Relaxed structures: Y2GeMoO8

In Y2GeMoO8, one Ge atom in 4 was replaced by Si, Ga or In. All runs used one cell of 48 atoms, in which the atoms and the lattice relaxed.

Y2GeMoO8 (I-4), relaxed in r2SCAN:
{"group": "I-4", "cell": {"a": 5.094, "c": 11.036}, "sites": [["Ge", "2b", 0, 0, 0.5], ["Mo", "2d", 0, 0.5, 0.75], ["O", "8g", 0.1559, 0.7582, 0.8318], ["O", "8g", 0.1671, 0.2425, 0.4134], ["Y", "2a", 0, 0, 0], ["Y", "2c", 0, 0.5, 0.25]]}

Y2GeMoO8 (I-4), relaxed in PBEsol:
{"group": "I-4", "cell": {"a": 5.075, "c": 10.953}, "sites": [["Ge", "2b", 0, 0, 0.5], ["Mo", "2d", 0, 0.5, 0.75], ["O", "8g", 0.1586, 0.7584, 0.8327], ["O", "8g", 0.1703, 0.2429, 0.4121], ["Y", "2a", 0, 0, 0], ["Y", "2c", 0, 0.5, 0.25]]}

Y2GeMoO8 (I-4), relaxed in r2SCAN+D3(BJ):
{"group": "I-4", "cell": {"a": 5.081, "c": 10.993}, "sites": [["Ge", "2b", 0, 0, 0.5], ["Mo", "2d", 0, 0.5, 0.75], ["O", "8g", 0.1567, 0.7582, 0.8322], ["O", "8g", 0.1679, 0.2421, 0.413], ["Y", "2a", 0, 0, 0], ["Y", "2c", 0, 0.5, 0.25]]}

Si substituting for Ge in Y2GeMoO8 (I-4), 1 in 4, relaxed in r2SCAN:
{"group": "I-4", "cell": {"a": 7.182, "c": 22.054}, "sites": [["Ge", "2a", 0, 0, 0], ["Ge", "2b", 0, 0, 0.5], ["Ge", "2d", 0, 0.5, 0.75], ["Mo", "8g", 0.2483, 0.25, 0.6248], ["O", "8g", 0.0367, 0.2051, 0.4565], ["O", "8g", 0.0369, 0.2047, 0.9563], ["O", "8g", 0.0369, 0.6919, 0.2092], ["O", "8g", 0.0387, 0.7046, 0.7067], ["O", "8g", 0.0406, 0.3023, 0.5842], ["O", "8g", 0.043, 0.3017, 0.0845], ["O", "8g", 0.0432, 0.8057, 0.3347], ["O", "8g", 0.0438, 0.8032, 0.8336], ["Si", "2c", 0, 0.5, 0.25], ["Y", "4e", 0, 0, 0.2501], ["Y", "4f", 0, 0.5, 0.5], ["Y", "8g", 0.2479, 0.7489, 0.1259]]}

Si substituting for Ge in Y2GeMoO8 (I-4), 1 in 4, relaxed in PBEsol:
{"group": "I-4", "cell": {"a": 7.156, "c": 21.891}, "sites": [["Ge", "2a", 0, 0, 0], ["Ge", "2b", 0, 0, 0.5], ["Ge", "2d", 0, 0.5, 0.75], ["Mo", "8g", 0.248, 0.25, 0.6243], ["O", "8g", 0.034, 0.2068, 0.4558], ["O", "8g", 0.0343, 0.2065, 0.9556], ["O", "8g", 0.0372, 0.6937, 0.2089], ["O", "8g", 0.038, 0.7064, 0.7062], ["O", "8g", 0.0381, 0.3011, 0.5836], ["O", "8g", 0.0409, 0.3005, 0.084], ["O", "8g", 0.0425, 0.8044, 0.3344], ["O", "8g", 0.0431, 0.8019, 0.8333], ["Si", "2c", 0, 0.5, 0.25], ["Y", "4e", 0, 0, 0.2501], ["Y", "4f", 0, 0.5, 0], ["Y", "8g", 0.2476, 0.749, 0.1261]]}

Si substituting for Ge in Y2GeMoO8 (I-4), 1 in 4, relaxed in r2SCAN+D3(BJ):
{"group": "I-4", "cell": {"a": 7.164, "c": 21.97}, "sites": [["Ge", "2a", 0, 0, 0], ["Ge", "2b", 0, 0, 0.5], ["Ge", "2d", 0, 0.5, 0.75], ["Mo", "8g", 0.2482, 0.25, 0.6247], ["O", "8g", 0.0359, 0.2053, 0.4563], ["O", "8g", 0.036, 0.2049, 0.9562], ["O", "8g", 0.0367, 0.6921, 0.2091], ["O", "8g", 0.0383, 0.7048, 0.7065], ["O", "8g", 0.0398, 0.3019, 0.584], ["O", "8g", 0.0424, 0.3014, 0.0843], ["O", "8g", 0.043, 0.8053, 0.3346], ["O", "8g", 0.0436, 0.8028, 0.8335], ["Si", "2c", 0, 0.5, 0.25], ["Y", "4e", 0, 0, 0.2501], ["Y", "4f", 0, 0.5, 0], ["Y", "8g", 0.2478, 0.749, 0.126]]}

Ga substituting for Ge in Y2GeMoO8 (I-4), 1 in 4, spin-polarized, relaxed in r2SCAN:
{"group": "I-4", "cell": {"a": 7.217, "c": 22.13}, "sites": [["Ga", "2c", 0, 0.5, 0.25], ["Ge", "2a", 0, 0, 0], ["Ge", "2b", 0, 0, 0.5], ["Ge", "2d", 0, 0.5, 0.75], ["Mo", "8g", 0.2472, 0.7509, 0.3795], ["O", "8g", 0.0274, 0.2046, 0.4559], ["O", "8g", 0.0294, 0.2045, 0.9562], ["O", "8g", 0.0364, 0.3008, 0.5828], ["O", "8g", 0.037, 0.3021, 0.0829], ["O", "8g", 0.0461, 0.7044, 0.7076], ["O", "8g", 0.0479, 0.7986, 0.3352], ["O", "8g", 0.0531, 0.7159, 0.2071], ["O", "8g", 0.0532, 0.7979, 0.8354], ["Y", "4e", 0, 0, 0.2495], ["Y", "4f", 0, 0.5, 0.5], ["Y", "8g", 0.2475, 0.2486, 0.874]]}

Ga substituting for Ge in Y2GeMoO8 (I-4), 1 in 4, spin-polarized, relaxed in PBEsol:
{"group": "I-4", "cell": {"a": 7.185, "c": 21.936}, "sites": [["Ga", "2c", 0, 0.5, 0.25], ["Ge", "2a", 0, 0, 0], ["Ge", "2b", 0, 0, 0.5], ["Ge", "2d", 0, 0.5, 0.75], ["Mo", "8g", 0.2446, 0.252, 0.1302], ["O", "8g", 0.0193, 0.7141, 0.2015], ["O", "8g", 0.0292, 0.7075, 0.7061], ["O", "8g", 0.0326, 0.7954, 0.8332], ["O", "8g", 0.0342, 0.7994, 0.3317], ["O", "8g", 0.0477, 0.2064, 0.9575], ["O", "8g", 0.0484, 0.2073, 0.458], ["O", "8g", 0.0489, 0.2998, 0.0829], ["O", "8g", 0.0518, 0.2971, 0.5859], ["Y", "4e", 0, 0, 0.248], ["Y", "4f", 0, 0.5, 0.5014], ["Y", "8g", 0.2487, 0.7491, 0.1252]]}

Ga substituting for Ge in Y2GeMoO8 (I-4), 1 in 4, spin-polarized, relaxed in r2SCAN+D3(BJ):
{"group": "I-4", "cell": {"a": 7.198, "c": 22.045}, "sites": [["Ga", "2c", 0, 0.5, 0.25], ["Ge", "2a", 0, 0, 0], ["Ge", "2b", 0, 0, 0.5], ["Ge", "2d", 0, 0.5, 0.75], ["Mo", "8g", 0.2475, 0.7508, 0.379], ["O", "8g", 0.0276, 0.2048, 0.4558], ["O", "8g", 0.0296, 0.2048, 0.956], ["O", "8g", 0.0365, 0.3003, 0.5828], ["O", "8g", 0.0372, 0.3015, 0.0827], ["O", "8g", 0.0449, 0.7048, 0.7075], ["O", "8g", 0.0472, 0.7982, 0.3348], ["O", "8g", 0.0507, 0.7157, 0.2066], ["O", "8g", 0.0516, 0.7971, 0.8351], ["Y", "4e", 0, 0, 0.2494], ["Y", "4f", 0, 0.5, 0.5001], ["Y", "8g", 0.2479, 0.2485, 0.8741]]}

In substituting for Ge in Y2GeMoO8 (I-4), 1 in 4, spin-polarized, relaxed in r2SCAN:
{"group": "I-4", "cell": {"a": 7.264, "c": 22.154}, "sites": [["Ge", "2a", 0, 0, 0], ["Ge", "2b", 0, 0, 0.5], ["Ge", "2d", 0, 0.5, 0.75], ["In", "2c", 0, 0.5, 0.25], ["Mo", "8g", 0.2459, 0.749, 0.38], ["O", "8g", 0.0274, 0.204, 0.456], ["O", "8g", 0.03, 0.2043, 0.9566], ["O", "8g", 0.0367, 0.3016, 0.0818], ["O", "8g", 0.0389, 0.2984, 0.5824], ["O", "8g", 0.0489, 0.793, 0.3341], ["O", "8g", 0.0491, 0.705, 0.7086], ["O", "8g", 0.0537, 0.7343, 0.2018], ["O", "8g", 0.0544, 0.7895, 0.8365], ["Y", "4e", 0, 0, 0.2481], ["Y", "4f", 0, 0.5, 0.5002], ["Y", "8g", 0.2457, 0.2506, 0.8755]]}

In substituting for Ge in Y2GeMoO8 (I-4), 1 in 4, spin-polarized, relaxed in PBEsol:
{"group": "I-4", "cell": {"a": 7.232, "c": 22.0}, "sites": [["Ge", "2a", 0, 0, 0], ["Ge", "2b", 0, 0, 0.5], ["Ge", "2d", 0, 0.5, 0.75], ["In", "2c", 0, 0.5, 0.25], ["Mo", "8g", 0.2468, 0.7481, 0.3802], ["O", "8g", 0.0259, 0.2061, 0.4555], ["O", "8g", 0.0269, 0.2059, 0.9557], ["O", "8g", 0.0344, 0.3002, 0.0811], ["O", "8g", 0.0371, 0.2972, 0.582], ["O", "8g", 0.0487, 0.7924, 0.3339], ["O", "8g", 0.05, 0.7074, 0.7085], ["O", "8g", 0.05, 0.7348, 0.201], ["O", "8g", 0.0522, 0.7874, 0.836], ["Y", "4e", 0, 0, 0.248], ["Y", "4f", 0, 0.5, 0.5004], ["Y", "8g", 0.2466, 0.2507, 0.8755]]}

In substituting for Ge in Y2GeMoO8 (I-4), 1 in 4, spin-polarized, relaxed in r2SCAN+D3(BJ):
{"group": "I-4", "cell": {"a": 7.244, "c": 22.067}, "sites": [["Ge", "2a", 0, 0, 0], ["Ge", "2b", 0, 0, 0.5], ["Ge", "2d", 0, 0.5, 0.75], ["In", "2c", 0, 0.5, 0.25], ["Mo", "8g", 0.246, 0.7486, 0.38], ["O", "8g", 0.027, 0.2043, 0.4558], ["O", "8g", 0.0292, 0.2045, 0.9564], ["O", "8g", 0.0361, 0.3011, 0.0815], ["O", "8g", 0.0386, 0.298, 0.5822], ["O", "8g", 0.0484, 0.7925, 0.3339], ["O", "8g", 0.0489, 0.7053, 0.7085], ["O", "8g", 0.0527, 0.7343, 0.2016], ["O", "8g", 0.0538, 0.789, 0.8362], ["Y", "4e", 0, 0, 0.2483], ["Y", "4f", 0, 0.5, 0.5003], ["Y", "8g", 0.2458, 0.251, 0.8755]]}
